Relaxed structures: P-3m1 PdTe2(0001) on Fd-3m C(110)

6 cells of PdTe2(0001) on 10 of C(110), with [1-210] along [3-32]; the film is strained by +3.4% and +1.3% in the plane and −2.9% along its normal. The learned potential PET-MAD placed the film on the substrate, for up to three pairs of terminations. DFT then relaxed up to 6 Å on each side of the interface, with the rest of the substrate held and the rest of the film rigid, and the same atoms of each slab alone.

The strained slab of P-3m1 PdTe2(0001) alone (18 Pd and 36 Te atoms), relaxed in r2SCAN+rVV10:
54
Lattice="-7.5494 3.5588 0 -2.5165 -10.6764 0 0 0 25.92" pbc="T T F"
Te -2.506 -7.88 6.655
Te -6.28 -6.1 6.655
Te -2.925 -3.727 6.655
Te -6.7 -1.948 6.655
Te -3.345 0.424 6.655
Te -7.119 2.204 6.655
Pd -3.474 -10.07 7.963
Pd -7.249 -8.29 7.963
Pd -3.894 -5.918 7.963
Pd -7.668 -4.138 7.963
Pd -4.313 -1.766 7.963
Pd -8.088 0.014 7.963
Te -4.864 -8.104 9.257
Te -8.638 -6.325 9.257
Te -1.508 -5.732 9.257
Te -5.283 -3.952 9.257
Te -1.928 -1.58 9.257
Te -5.703 0.2 9.257
Te -2.464 -7.927 11.647
Te -6.238 -6.147 11.647
Te -2.883 -3.775 11.647
Te -6.658 -1.995 11.647
Te -3.302 0.377 11.647
Te -7.077 2.156 11.647
Pd -3.436 -10.108 12.96
Pd -7.211 -8.329 12.96
Pd -3.856 -5.957 12.96
Pd -7.63 -4.177 12.96
Pd -4.275 -1.804 12.96
Pd -8.05 -0.025 12.96
Te -4.827 -8.14 14.272
Te -8.602 -6.361 14.272
Te -1.472 -5.767 14.272
Te -5.246 -3.988 14.272
Te -1.891 -1.615 14.272
Te -5.666 0.164 14.272
Te -2.436 -7.963 16.664
Te -6.21 -6.184 16.664
Te -2.855 -3.812 16.664
Te -6.63 -2.032 16.664
Te -3.274 0.341 16.664
Te -7.049 2.12 16.664
Pd -3.404 -10.15 17.959
Pd -7.179 -8.37 17.959
Pd -3.823 -5.998 17.959
Pd -7.598 -4.219 17.959
Pd -4.243 -1.846 17.959
Pd -8.018 -0.067 17.959
Te -4.791 -8.189 19.265
Te -8.566 -6.41 19.265
Te -1.436 -5.817 19.265
Te -5.21 -4.037 19.265
Te -1.855 -1.665 19.265
Te -5.63 0.115 19.265
